Relaxed surfaces of TiCaN2 (Cmc21)

Miller indices refer to the conventional cell with roughly a = 3.5 Å, b = 11.8 Å, c = 5.0 Å. A slab's termination, or an adsorbate's site, needn't be the most stable one. Unless it was free, the lattice is the bulk crystal's, which may come from another functional.

A (130) slab (6 Ca, 12 N and 6 Ti atoms), relaxed in r2SCAN:
24
Lattice="5.2486 0 0 0 8.0731 0 0 0 21.4287" pbc="T T F"
N 0.785 7.455 7.517
Ti 2.559 7.216 7.664
Ca 0.13 5.194 8.035
Ca 2.735 2.88 8.147
N 2.896 5.386 8.242
N 0.291 2.651 8.295
N 3.316 0.648 8.432
Ti 5.239 0.836 8.623
Ti 2.553 5.246 10.191
N 0.672 5.435 10.254
N 0.227 0.616 10.613
Ca 0.118 3.189 10.674
Ca 2.742 0.836 10.755
N 2.851 3.409 10.816
N 3.296 6.663 11.175
Ti 5.177 6.852 11.238
Ti 2.615 3.189 12.806
N 0.691 3.377 12.996
N 2.915 1.374 13.134
N 0.272 6.712 13.186
Ca 0.111 1.145 13.281
Ca 2.754 6.904 13.394
Ti 5.183 4.883 13.764
N 3.409 4.644 13.912

A (130) slab with H added as an adsorbate (6 Ca, 1 H, 12 N and 6 Ti atoms, net moment 1 μB), relaxed in r2SCAN with the first 14 atoms held:
25
Lattice="5.2486 0 0 0 8.0731 0 0 0 21.4287" pbc="T T F"
N 0.785 7.455 6.267
Ti 2.559 7.216 6.414
Ca 0.13 5.194 6.785
Ca 2.735 2.88 6.897
N 0.291 2.651 7.045
N 2.896 5.386 6.992
N 3.316 0.648 7.182
Ti 5.239 0.836 7.373
Ti 2.553 5.246 8.941
N 0.672 5.435 9.004
N 0.227 0.616 9.363
Ca 0.118 3.189 9.424
Ca 2.742 0.836 9.505
N 2.851 3.409 9.566
N 3.272 6.674 9.921
Ti 5.165 6.838 9.992
Ti 2.594 3.274 11.52
N 0.731 3.325 11.723
N 0.28 6.74 11.909
Ca 0.183 1.101 12.005
N 2.931 1.295 11.972
Ca 2.73 6.803 12.164
Ti 5.188 4.883 12.472
N 3.358 4.611 12.583
H 2.925 1.435 12.996
